Relaxed structures from a DFT study of Zn at the coincidence interface of Cu(111) with Si-terminated 3C-SiC(111)

They can include metastable forms and reference structures, such as a clean host or a free molecule. Learned potentials proposed many of the starting structures, and made any amorphous part.

A periodic cell (C36Cu90Si36Zn), relaxed in r2SCAN with the first 31 atoms held:
163
Lattice="8.8487 2.1895 0 -6.3205 6.5684 0 0 0 24.6907" pbc="T T T"
Si -6.311 6.565 21.035
Si -2.102 2.193 21.056
Si 0.854 2.906 21.062
Si 3.801 3.646 21.059
Si -4.214 4.379 21.062
Si -1.255 5.106 21.078
Si 1.691 5.828 21.056
Si -3.354 7.295 21.056
Si -0.404 8.031 21.062
C 4.23 1.941 21.624
C 2.111 4.128 21.624
C 5.064 4.869 21.624
C 1.278 1.195 21.674
C 7.186 2.686 21.674
C -0.829 3.401 21.689
C -2.945 5.589 21.689
C 0.008 6.327 21.689
C 2.941 7.057 21.674
Cu 1.317 2.078 23.549
Cu -1.25 2.238 23.498
Cu 6.401 2.279 23.549
Cu -0.014 4.308 23.487
Cu -2.566 4.429 23.487
Cu -3.741 6.535 23.498
Cu 1.226 6.544 23.498
Cu -6.311 6.565 23.499
Cu -1.185 6.579 23.487
Cu 3.686 6.581 23.549
Cu 3.895 2.175 23.578
Cu 2.481 4.3 23.578
Cu 5.029 4.463 23.578
Cu -0.009 1.453 0.898
Cu 2.555 1.459 0.907
Cu 5.098 1.457 0.901
Cu 1.254 3.62 0.9
Cu 3.8 3.649 0.917
Cu -1.281 3.651 0.874
Cu 6.318 3.664 0.907
Cu 0.016 5.814 0.874
Cu 2.526 5.822 0.908
Cu -5.045 5.855 0.899
Cu -2.506 5.856 0.874
Cu 5.048 5.867 0.901
Cu 1.285 8.015 0.9
Cu -1.255 5.108 2.944
Cu 1.275 0.733 2.961
Cu -2.526 2.927 2.958
Cu -0.001 2.917 2.955
Cu 2.537 2.916 2.968
Cu 5.072 2.919 2.968
Cu 7.594 2.919 2.961
Cu -3.781 5.121 2.957
Cu 1.271 5.1 2.959
Cu 3.8 5.113 2.97
Cu -2.507 7.299 2.956
Cu 0.021 7.289 2.956
Cu 2.541 7.298 2.964
Cu -1.26 2.195 5.018
Cu 1.271 2.19 5.016
Cu 3.811 2.19 5.016
Cu 6.338 2.188 5.017
Cu -2.519 4.382 5.021
Cu 0.005 4.377 5.021
Cu 2.537 4.373 5.021
Cu 5.064 4.383 5.021
Cu -6.307 6.569 5.016
Cu -3.773 6.573 5.015
Cu -1.246 6.565 5.02
Cu 1.279 6.559 5.023
Cu 3.805 6.569 5.022
Cu 0.008 1.461 7.063
Cu 2.55 1.465 7.064
Cu 5.083 1.464 7.074
Cu 1.27 3.643 7.08
Cu 3.806 3.65 7.084
Cu -1.263 3.653 7.094
Cu 6.33 3.658 7.071
Cu -5.037 5.842 7.065
Cu -2.509 5.84 7.085
Cu 0.015 5.83 7.094
Cu 2.542 5.824 7.083
Cu 5.06 5.841 7.094
Cu 1.285 8.021 7.064
Cu 1.283 0.745 9.103
Cu -0.015 2.911 9.135
Cu 2.536 2.921 9.133
Cu 5.085 2.933 9.137
Cu 7.59 2.913 9.103
Cu -3.773 5.134 9.144
Cu -2.485 7.305 9.122
Cu 0.041 7.283 9.136
Cu 2.56 7.288 9.106
Cu -2.543 2.933 9.161
Cu -1.25 5.108 9.178
Cu 1.28 5.077 9.16
Cu 3.799 5.102 9.176
Cu -6.304 6.571 11.115
Cu 6.337 2.121 11.206
Cu -1.324 2.153 11.182
Cu 1.203 2.233 11.194
Zn 3.798 2.2 11.228
Cu 1.351 6.532 11.184
Cu -3.771 6.647 11.191
Cu 3.874 6.601 11.208
Cu -2.509 4.415 11.272
Cu -0.007 4.367 11.271
Cu -1.209 6.552 11.266
Cu 2.551 4.391 11.355
Cu 5.071 4.377 11.362
Si 0.843 2.935 13.448
Si 6.752 4.36 13.449
Si -1.253 5.106 13.432
Si 1.707 5.843 13.447
Si -6.312 6.565 13.442
Si 3.805 3.663 13.497
Si -4.179 4.377 13.452
Si -3.378 7.29 13.466
Si -0.418 8.003 13.45
C 1.262 1.224 14.107
C 4.216 1.942 14.104
C 7.168 2.659 14.106
C -0.842 3.403 14.109
C 2.113 4.14 14.119
C 5.078 4.867 14.125
C -2.931 5.596 14.12
C 0.015 6.311 14.114
C 2.974 7.054 14.103
Si 1.269 1.218 16.002
Si 4.221 1.943 16.009
Si 7.171 2.667 16
Si -0.836 3.403 16.006
Si 2.117 4.136 16.018
Si 5.07 4.862 16.021
Si -2.937 5.594 16.012
Si 0.012 6.318 16.007
Si 2.966 7.053 15.999
C -0.417 1.698 16.628
C 2.536 2.43 16.634
C 5.488 3.156 16.634
C -2.518 3.893 16.642
C 0.429 4.616 16.639
C 3.382 5.352 16.636
C -4.625 6.083 16.627
C -1.672 6.81 16.637
C 1.278 7.535 16.627
Si -0.414 1.7 18.521
Si 2.538 2.428 18.531
Si 5.488 3.16 18.532
Si -2.52 3.892 18.539
Si 0.429 4.615 18.537
Si 3.379 5.35 18.532
Si -4.625 6.08 18.521
Si -1.672 6.81 18.536
Si 1.274 7.537 18.521
C 3.802 3.646 19.145
C -6.311 6.565 19.142
C -2.093 2.188 19.152
C 0.849 2.908 19.154
C -4.209 4.382 19.155
C -1.254 5.106 19.17
C 1.69 5.838 19.152
C -3.362 7.29 19.152
C -0.403 8.026 19.154

A periodic cell (C36Cu90Si36Zn), relaxed in r2SCAN with the first 31 atoms held:
163
Lattice="8.8487 2.1895 0 -6.3205 6.5684 0 0 0 24.6907" pbc="T T T"
Si -6.311 6.565 21.035
Si -2.102 2.193 21.056
Si 0.854 2.906 21.062
Si 3.801 3.646 21.059
Si -4.214 4.379 21.062
Si -1.255 5.106 21.078
Si 1.691 5.828 21.056
Si -3.354 7.295 21.056
Si -0.404 8.031 21.062
C 4.23 1.941 21.624
C 2.111 4.128 21.624
C 5.064 4.869 21.624
C 1.278 1.195 21.674
C 7.186 2.686 21.674
C -0.829 3.401 21.689
C -2.945 5.589 21.689
C 0.008 6.327 21.689
C 2.941 7.057 21.674
Cu 1.317 2.078 23.549
Cu -1.25 2.238 23.498
Cu 6.401 2.279 23.549
Cu -0.014 4.308 23.487
Cu -2.566 4.429 23.487
Cu -3.741 6.535 23.498
Cu 1.226 6.544 23.498
Cu -6.311 6.565 23.499
Cu -1.185 6.579 23.487
Cu 3.686 6.581 23.549
Cu 3.895 2.175 23.578
Cu 2.481 4.3 23.578
Cu 5.029 4.463 23.578
Cu -0.002 1.453 0.899
Cu 2.562 1.459 0.908
Cu 5.105 1.457 0.902
Cu 1.261 3.618 0.901
Cu 3.807 3.648 0.919
Cu -1.274 3.651 0.875
Cu 6.325 3.664 0.909
Cu 0.023 5.814 0.875
Cu 2.535 5.82 0.907
Cu -5.037 5.855 0.898
Cu -2.498 5.856 0.874
Cu 5.056 5.867 0.901
Cu 1.292 8.014 0.899
Cu -1.24 5.108 2.945
Cu 1.288 0.732 2.961
Cu -2.513 2.927 2.96
Cu 0.011 2.914 2.957
Cu 2.551 2.914 2.971
Cu 5.085 2.918 2.973
Cu 7.606 2.917 2.962
Cu -3.766 5.122 2.955
Cu 1.286 5.098 2.957
Cu 3.815 5.112 2.972
Cu -2.493 7.3 2.958
Cu 0.035 7.29 2.957
Cu 2.556 7.297 2.959
Cu -1.245 2.191 5.018
Cu 1.291 2.186 5.019
Cu 3.829 2.19 5.027
Cu 6.354 2.186 5.025
Cu -2.498 4.385 5.02
Cu 0.029 4.374 5.018
Cu 2.56 4.37 5.022
Cu 5.083 4.381 5.027
Cu -6.289 6.565 5.013
Cu -3.754 6.577 5.016
Cu -1.226 6.568 5.021
Cu 1.302 6.556 5.014
Cu 3.828 6.571 5.018
Cu 0.029 1.451 7.057
Cu 2.577 1.466 7.083
Cu 5.105 1.465 7.096
Cu -1.234 3.65 7.08
Cu 1.304 3.634 7.081
Cu 3.833 3.647 7.103
Cu 6.349 3.653 7.085
Cu -5.01 5.845 7.062
Cu 0.045 5.83 7.078
Cu 2.576 5.824 7.07
Cu 5.092 5.844 7.091
Cu -2.484 5.851 7.084
Cu 1.308 8.013 7.062
Cu 1.31 0.744 9.107
Cu 0.023 2.892 9.116
Cu 7.615 2.899 9.101
Cu -3.736 5.138 9.138
Cu -1.223 5.114 9.142
Cu 1.328 5.082 9.125
Cu 0.069 7.276 9.143
Cu 2.597 7.287 9.099
Cu -2.506 2.933 9.159
Cu 2.583 2.913 9.178
Cu 5.104 2.927 9.181
Cu 3.841 5.105 9.169
Cu -2.455 7.316 9.161
Cu -6.273 6.563 11.115
Cu -1.284 2.127 11.175
Cu 6.361 2.107 11.21
Cu 1.257 2.224 11.225
Zn 0.046 4.362 11.188
Cu 1.395 6.528 11.178
Cu -3.745 6.645 11.183
Cu 3.918 6.601 11.197
Cu -2.471 4.409 11.271
Cu 2.621 4.396 11.327
Cu 5.12 4.366 11.348
Cu -1.203 6.556 11.276
Cu 3.827 2.197 11.354
Si 2.941 0.736 13.45
Si -4.187 4.377 13.45
Si 6.75 4.363 13.439
Si -0.428 8.005 13.447
Si 2.532 8.751 13.441
Si 0.845 2.921 13.474
Si 3.8 3.649 13.467
Si -1.276 5.115 13.46
Si 1.707 5.843 13.453
C 1.26 1.215 14.114
C 4.214 1.941 14.111
C 7.163 2.66 14.1
C -0.845 3.407 14.107
C 2.113 4.137 14.117
C 5.07 4.862 14.111
C -2.948 5.605 14.124
C 0.01 6.312 14.112
C 2.969 7.054 14.107
Si 1.266 1.216 16.006
Si 4.217 1.943 16.012
Si 7.166 2.667 15.997
Si -0.84 3.403 16.006
Si 2.115 4.136 16.015
Si 5.066 4.86 16.012
Si -2.945 5.597 16.015
Si 0.008 6.319 16.008
Si 2.962 7.053 16.002
C -0.421 1.699 16.626
C 2.532 2.429 16.635
C 5.485 3.157 16.632
C -2.523 3.893 16.638
C 0.426 4.616 16.638
C 3.38 5.351 16.634
C -4.63 6.083 16.634
C -1.676 6.809 16.638
C 1.273 7.536 16.626
Si -0.416 1.7 18.521
Si 2.536 2.428 18.532
Si 5.486 3.16 18.53
Si -2.523 3.892 18.537
Si 0.427 4.615 18.536
Si 3.378 5.349 18.531
Si -4.628 6.08 18.524
Si -1.674 6.81 18.537
Si 1.272 7.537 18.52
C 3.8 3.646 19.145
C -6.314 6.566 19.143
C -2.095 2.189 19.152
C 0.847 2.908 19.154
C -4.211 4.382 19.155
C -1.256 5.106 19.169
C 1.689 5.838 19.151
C -3.364 7.29 19.152
C -0.406 8.026 19.154

A slab (C36Cu91Si36Zn, net moment 4.5 μB), relaxed in r2SCAN with the first 31 atoms held:
164
Lattice="8.8487 2.1895 0 -6.3205 6.5684 0 0 0 35.41" pbc="T T F"
Si -2.102 2.193 14.074
Si 0.854 2.906 14.081
Si 3.801 3.646 14.077
Si -4.214 4.379 14.081
Si -1.255 5.105 14.096
Si 1.691 5.828 14.074
Si -6.311 6.565 14.053
Si -3.354 7.295 14.074
Si -0.404 8.031 14.081
C 4.23 1.941 14.643
C 2.111 4.127 14.643
C 5.064 4.869 14.643
C 1.278 1.195 14.693
C 7.186 2.686 14.693
C -0.829 3.401 14.708
C -2.944 5.589 14.708
C 0.008 6.327 14.708
C 2.941 7.057 14.693
Cu -1.25 2.238 16.516
Cu -0.014 4.308 16.505
Cu -2.566 4.429 16.505
Cu -3.741 6.535 16.516
Cu 1.226 6.544 16.516
Cu -6.311 6.565 16.517
Cu -1.185 6.579 16.505
Cu 1.317 2.078 16.568
Cu 3.895 2.175 16.596
Cu 6.401 2.278 16.568
Cu 2.481 4.3 16.596
Cu 5.029 4.463 16.596
Cu 3.686 6.581 16.568
Zn 2.11 4.16 4.677
Si 0.916 2.952 6.407
Si 3.727 3.647 6.411
Si 1.708 5.779 6.42
Si 2.956 0.74 6.525
Si -4.22 4.387 6.485
Si -1.246 5.123 6.484
Si -6.284 6.558 6.499
Si -0.434 8.005 6.502
Si -2.101 2.197 6.822
C 1.27 1.227 7.099
C 4.22 1.956 7.106
C 7.173 2.666 7.074
C -0.815 3.406 7.07
C 5.046 4.856 7.072
C -2.94 5.592 7.092
C 0.023 6.318 7.103
C 2.947 7.042 7.099
C 2.114 4.134 7.242
Si 1.28 1.218 9.005
Si 4.215 1.944 9.012
Si 7.174 2.666 9.04
Si -0.822 3.41 9.033
Si 5.051 4.864 9.035
Si -2.941 5.597 9.014
Si 0.01 6.317 9.004
Si 2.96 7.048 8.999
Si 2.116 4.128 9.05
C -0.41 1.699 9.633
C 5.486 3.159 9.638
C -2.519 3.891 9.637
C -4.628 6.079 9.628
C -1.674 6.808 9.638
C 1.275 7.534 9.629
C 2.538 2.421 9.662
C 0.424 4.623 9.662
C 3.38 5.357 9.658
Si -0.41 1.701 11.54
Si 5.485 3.16 11.549
Si -4.624 6.078 11.533
Si -1.675 6.808 11.546
Si 1.272 7.537 11.536
Si 2.54 2.422 11.55
Si -2.521 3.894 11.552
Si 0.423 4.617 11.558
Si 3.383 5.353 11.552
C -2.092 2.188 12.16
C 0.85 2.91 12.169
C 3.801 3.646 12.16
C -4.207 4.383 12.17
C -1.258 5.107 12.185
C 1.69 5.839 12.163
C -6.311 6.564 12.152
C -3.362 7.286 12.168
C -0.405 8.026 12.163
Cu -0.008 1.45 18.612
Cu 2.555 1.457 18.62
Cu 5.098 1.454 18.613
Cu -1.278 3.649 18.587
Cu 1.256 3.618 18.613
Cu 3.802 3.644 18.629
Cu 6.32 3.66 18.621
Cu 0.018 5.813 18.587
Cu 2.531 5.817 18.621
Cu -5.043 5.852 18.612
Cu -2.505 5.853 18.586
Cu 5.051 5.863 18.614
Cu 1.288 8.011 18.612
Cu 1.27 0.725 20.68
Cu -2.525 2.918 20.675
Cu -0.004 2.908 20.672
Cu 2.532 2.91 20.686
Cu 5.068 2.909 20.688
Cu 7.591 2.908 20.681
Cu -3.783 5.112 20.673
Cu -1.258 5.102 20.66
Cu 1.268 5.094 20.674
Cu 3.8 5.104 20.688
Cu -2.513 7.292 20.674
Cu 0.017 7.283 20.672
Cu 2.539 7.29 20.681
Cu -1.264 2.178 22.739
Cu 1.263 2.177 22.741
Cu 3.796 2.177 22.74
Cu 6.327 2.174 22.741
Cu -2.525 4.371 22.735
Cu -0.001 4.365 22.735
Cu 2.53 4.368 22.74
Cu 5.061 4.368 22.74
Cu -3.786 6.559 22.739
Cu -1.258 6.555 22.735
Cu 1.269 6.553 22.739
Cu 3.798 6.56 22.741
Cu 2.532 8.745 22.744
Cu -0.003 1.449 24.804
Cu 2.527 1.45 24.803
Cu 5.056 1.448 24.805
Cu -1.266 3.639 24.802
Cu 1.263 3.639 24.804
Cu 3.791 3.638 24.803
Cu 6.319 3.637 24.804
Cu -5.055 5.829 24.805
Cu -2.527 5.829 24.803
Cu 0 5.827 24.804
Cu 2.529 5.828 24.805
Cu 5.056 5.828 24.804
Cu 1.264 8.015 24.806
Cu 1.258 0.714 26.86
Cu -2.533 2.902 26.861
Cu -0.006 2.903 26.86
Cu 2.524 2.902 26.861
Cu 5.051 2.902 26.862
Cu 7.579 2.901 26.861
Cu -3.795 5.092 26.86
Cu -1.268 5.091 26.861
Cu 1.261 5.091 26.862
Cu 3.789 5.092 26.862
Cu -2.533 7.28 26.861
Cu -0.005 7.279 26.862
Cu 2.526 7.281 26.861
Cu -1.269 2.171 28.902
Cu 1.259 2.172 28.902
Cu 3.787 2.171 28.903
Cu 6.315 2.17 28.904
Cu -2.532 4.36 28.903
Cu -0.004 4.361 28.903
Cu 2.525 4.361 28.904
Cu 5.052 4.36 28.904
Cu -1.269 6.55 28.904
Cu 3.789 6.55 28.903
Cu -3.798 6.55 28.901
Cu 1.26 6.55 28.904
Cu 2.523 8.74 28.902

A slab (C36Cu91Si36Zn, net moment 2.2 μB), relaxed in r2SCAN with the first 31 atoms held:
164
Lattice="8.8487 2.1895 0 -6.3205 6.5684 0 0 0 35.41" pbc="T T F"
Si -2.102 2.193 14.074
Si 0.854 2.906 14.081
Si 3.801 3.646 14.077
Si -4.214 4.379 14.081
Si -1.255 5.105 14.096
Si 1.691 5.828 14.074
Si -6.311 6.565 14.053
Si -3.354 7.295 14.074
Si -0.404 8.031 14.081
C 4.23 1.941 14.643
C 2.111 4.127 14.643
C 5.064 4.869 14.643
C 1.278 1.195 14.693
C 7.186 2.686 14.693
C -0.829 3.401 14.708
C -2.944 5.589 14.708
C 0.008 6.327 14.708
C 2.941 7.057 14.693
Cu -1.25 2.238 16.516
Cu -0.014 4.308 16.505
Cu -2.566 4.429 16.505
Cu -3.741 6.535 16.516
Cu 1.226 6.544 16.516
Cu -6.311 6.565 16.517
Cu -1.185 6.579 16.505
Cu 1.317 2.078 16.568
Cu 3.895 2.175 16.596
Cu 6.401 2.278 16.568
Cu 2.481 4.3 16.596
Cu 5.029 4.463 16.596
Cu 3.686 6.581 16.568
Zn -0.427 1.757 4.621
Si -6.312 6.567 6.334
Si -2.086 2.205 6.37
Si 0.832 2.927 6.37
Si 3.791 3.686 6.462
Si -1.241 5.049 6.489
Si 1.723 5.828 6.465
Si 4.622 6.546 6.465
Si -3.393 7.287 6.808
Si -0.381 8.032 6.808
C 1.254 1.22 7.117
C 4.221 1.95 7.054
C 7.186 2.687 7.116
C 2.108 4.126 7.089
C 5.074 4.86 7.089
C -2.936 5.577 7.069
C 0.013 6.306 7.069
C 2.955 7.065 7.082
C -0.831 3.389 7.153
Si 1.262 1.213 9.022
Si 7.182 2.678 9.022
Si -0.834 3.401 9.007
Si 2.115 4.136 8.993
Si 5.064 4.867 8.993
Si -2.945 5.58 9.041
Si 0.019 6.312 9.041
Si 2.958 7.053 8.987
Si 4.221 1.953 9.077
C -0.413 1.702 9.64
C 2.531 2.432 9.635
C 5.492 3.166 9.635
C -2.52 3.885 9.639
C 0.432 4.614 9.639
C 3.378 5.351 9.621
C -4.629 6.077 9.63
C -1.674 6.804 9.637
C 1.277 7.538 9.63
Si -0.412 1.699 11.542
Si 3.378 5.35 11.534
Si -4.627 6.074 11.539
Si 1.276 7.536 11.539
Si 2.538 2.432 11.551
Si 5.486 3.165 11.551
Si -2.524 3.892 11.55
Si 0.432 4.618 11.55
Si -1.673 6.806 11.562
C -2.092 2.189 12.156
C 0.849 2.91 12.159
C 3.801 3.648 12.15
C -4.21 4.379 12.161
C -1.255 5.103 12.173
C 1.692 5.838 12.158
C -6.311 6.565 12.15
C -3.364 7.289 12.155
C -0.405 8.027 12.158
Cu -0.008 1.45 18.612
Cu 2.556 1.457 18.619
Cu 5.099 1.454 18.613
Cu -1.278 3.649 18.587
Cu 1.256 3.616 18.612
Cu 3.802 3.644 18.628
Cu 6.32 3.66 18.62
Cu 0.019 5.812 18.586
Cu 2.53 5.816 18.62
Cu -5.043 5.852 18.612
Cu -2.504 5.854 18.586
Cu 5.051 5.863 18.613
Cu 1.288 8.011 18.612
Cu 1.27 0.724 20.68
Cu -2.525 2.917 20.676
Cu -0.004 2.907 20.672
Cu 2.533 2.909 20.686
Cu 5.068 2.908 20.688
Cu 7.591 2.908 20.681
Cu -3.783 5.112 20.673
Cu -1.257 5.101 20.66
Cu 1.269 5.093 20.674
Cu 3.801 5.103 20.688
Cu -2.513 7.291 20.674
Cu 0.017 7.282 20.673
Cu 2.539 7.289 20.681
Cu -1.264 2.177 22.739
Cu 1.263 2.177 22.741
Cu 3.796 2.176 22.74
Cu 6.327 2.173 22.741
Cu -2.524 4.369 22.735
Cu 0 4.365 22.735
Cu 2.53 4.367 22.74
Cu 5.061 4.367 22.74
Cu -3.786 6.558 22.739
Cu -1.258 6.554 22.736
Cu 1.269 6.552 22.739
Cu 3.798 6.559 22.741
Cu 2.532 8.744 22.744
Cu -0.002 1.448 24.804
Cu 2.527 1.448 24.803
Cu 5.057 1.447 24.805
Cu -1.266 3.637 24.803
Cu 1.263 3.637 24.803
Cu 3.792 3.637 24.803
Cu 6.32 3.636 24.804
Cu -5.055 5.828 24.805
Cu -2.527 5.827 24.803
Cu 0.001 5.825 24.805
Cu 2.529 5.827 24.805
Cu 5.056 5.827 24.804
Cu 1.264 8.014 24.806
Cu 1.259 0.713 26.86
Cu -2.532 2.9 26.861
Cu -0.005 2.901 26.86
Cu 2.525 2.9 26.861
Cu 5.052 2.9 26.862
Cu 7.579 2.899 26.861
Cu -3.795 5.09 26.86
Cu -1.268 5.089 26.861
Cu 1.262 5.089 26.862
Cu 3.789 5.09 26.862
Cu -2.532 7.279 26.861
Cu -0.004 7.278 26.862
Cu 2.527 7.28 26.861
Cu -1.268 2.168 28.902
Cu 1.26 2.17 28.902
Cu 3.788 2.169 28.903
Cu 6.316 2.168 28.903
Cu -2.532 4.358 28.903
Cu -0.003 4.359 28.903
Cu 2.525 4.359 28.904
Cu 5.053 4.358 28.904
Cu -3.797 6.548 28.901
Cu -1.268 6.548 28.904
Cu 1.261 6.548 28.903
Cu 3.789 6.548 28.903
Cu 2.524 8.737 28.902

A slab (C36Cu90Si36Zn, net moment 6.5 μB), relaxed in r2SCAN with the first 31 atoms held:
163
Lattice="8.8487 2.1895 0 -6.3205 6.5684 0 0 0 35.41" pbc="T T F"
Si -2.102 2.193 14.074
Si 0.854 2.906 14.081
Si 3.801 3.646 14.077
Si -4.214 4.379 14.081
Si -1.255 5.105 14.096
Si 1.691 5.828 14.074
Si -6.311 6.565 14.053
Si -3.354 7.295 14.074
Si -0.404 8.031 14.081
C 4.23 1.941 14.643
C 2.111 4.127 14.643
C 5.064 4.869 14.643
C 1.278 1.195 14.693
C 7.186 2.686 14.693
C -0.829 3.401 14.708
C -2.944 5.589 14.708
C 0.008 6.327 14.708
C 2.941 7.057 14.693
Cu -1.25 2.238 16.516
Cu -0.014 4.308 16.505
Cu -2.566 4.429 16.505
Cu -3.741 6.535 16.516
Cu 1.226 6.544 16.516
Cu -6.311 6.565 16.517
Cu -1.185 6.579 16.505
Cu 1.317 2.078 16.568
Cu 3.895 2.175 16.596
Cu 6.401 2.278 16.568
Cu 2.481 4.3 16.596
Cu 5.029 4.463 16.596
Cu 3.686 6.581 16.568
Si -2.099 2.188 6.505
Si 0.851 2.918 6.505
Si 3.802 3.646 6.503
Si -4.202 4.375 6.505
Si -1.255 5.106 6.501
Si 1.694 5.834 6.505
Si -6.311 6.565 6.502
Si -3.359 7.295 6.505
Si -0.413 8.023 6.505
C 1.274 1.214 7.109
C 4.223 1.943 7.118
C 7.172 2.673 7.109
C -0.834 3.403 7.114
C 2.116 4.132 7.118
C 5.066 4.863 7.118
C -2.939 5.593 7.114
C 0.009 6.321 7.114
C 2.959 7.052 7.109
Si 1.274 1.214 9.018
Si 4.224 1.943 9.024
Si 7.172 2.673 9.018
Si -0.834 3.403 9.023
Si 2.116 4.132 9.024
Si 5.065 4.863 9.024
Si -2.939 5.593 9.023
Si 0.009 6.321 9.023
Si 2.959 7.051 9.018
C -0.412 1.699 9.637
C 2.537 2.428 9.643
C 5.489 3.16 9.643
C -2.519 3.891 9.647
C 0.429 4.618 9.647
C 3.379 5.351 9.643
C -4.626 6.079 9.636
C -1.675 6.808 9.647
C 1.274 7.539 9.636
Si -0.412 1.701 11.539
Si 2.538 2.428 11.547
Si 5.488 3.161 11.547
Si 3.378 5.349 11.547
Si -4.625 6.078 11.538
Si 1.272 7.538 11.539
Si -2.521 3.892 11.553
Si 0.429 4.616 11.553
Si -1.673 6.809 11.553
C -2.092 2.188 12.164
C 0.85 2.909 12.166
C 3.801 3.646 12.157
C -4.209 4.381 12.166
C -1.255 5.106 12.182
C 1.69 5.839 12.164
C -6.311 6.565 12.155
C -3.363 7.289 12.164
C -0.405 8.027 12.166
Cu -0.008 1.45 18.612
Cu 2.554 1.457 18.62
Cu 5.097 1.454 18.613
Cu -1.278 3.649 18.587
Cu 1.256 3.617 18.613
Cu 3.802 3.644 18.629
Cu 6.319 3.659 18.62
Cu 0.018 5.812 18.586
Cu 2.53 5.817 18.621
Cu -5.043 5.852 18.612
Cu -2.505 5.853 18.586
Cu 5.051 5.862 18.613
Cu 1.287 8.011 18.612
Cu 1.27 0.724 20.68
Cu -2.524 2.917 20.675
Cu -0.004 2.907 20.673
Cu 2.533 2.909 20.687
Cu 5.068 2.908 20.688
Cu 7.591 2.908 20.681
Cu -3.783 5.112 20.672
Cu -1.257 5.101 20.66
Cu 1.269 5.093 20.674
Cu 3.801 5.103 20.687
Cu -2.513 7.291 20.674
Cu 0.017 7.282 20.672
Cu 2.539 7.289 20.681
Cu -1.264 2.176 22.74
Cu 1.263 2.175 22.742
Cu 3.796 2.175 22.741
Cu 6.327 2.172 22.741
Cu -2.525 4.369 22.733
Cu 0 4.363 22.736
Cu 2.53 4.365 22.741
Cu 5.061 4.367 22.739
Cu -3.786 6.557 22.739
Cu -1.258 6.554 22.735
Cu 1.269 6.551 22.739
Cu 3.798 6.557 22.739
Cu 2.532 8.743 22.745
Cu -0.003 1.447 24.807
Cu 2.528 1.447 24.806
Cu 5.058 1.446 24.805
Cu -1.267 3.638 24.8
Cu 1.263 3.636 24.806
Cu 3.794 3.637 24.801
Cu 6.319 3.635 24.805
Cu -5.055 5.825 24.803
Cu -2.527 5.826 24.803
Cu 0 5.825 24.805
Cu 2.53 5.826 24.805
Cu 5.057 5.826 24.805
Cu 1.265 8.012 24.807
Cu 1.259 0.713 26.86
Cu -2.531 2.9 26.861
Cu -0.004 2.9 26.86
Cu 2.523 2.899 26.861
Cu 5.05 2.9 26.863
Cu 7.578 2.898 26.861
Cu -3.796 5.091 26.861
Cu -1.268 5.087 26.862
Cu 1.261 5.09 26.861
Cu 3.789 5.088 26.862
Cu -2.532 7.278 26.86
Cu -0.004 7.277 26.863
Cu 2.528 7.28 26.862
Cu -1.278 2.165 28.907
Cu 3.795 2.167 28.909
Cu 6.314 2.165 28.904
Cu -2.533 4.355 28.903
Cu -0.007 4.364 28.908
Cu 2.529 4.365 28.908
Cu 5.052 4.357 28.904
Cu -3.792 6.539 28.907
Cu -1.267 6.546 28.904
Cu 1.26 6.547 28.904
Cu 3.79 6.546 28.903
Cu 2.519 8.728 28.907
Zn 1.259 2.168 29.049
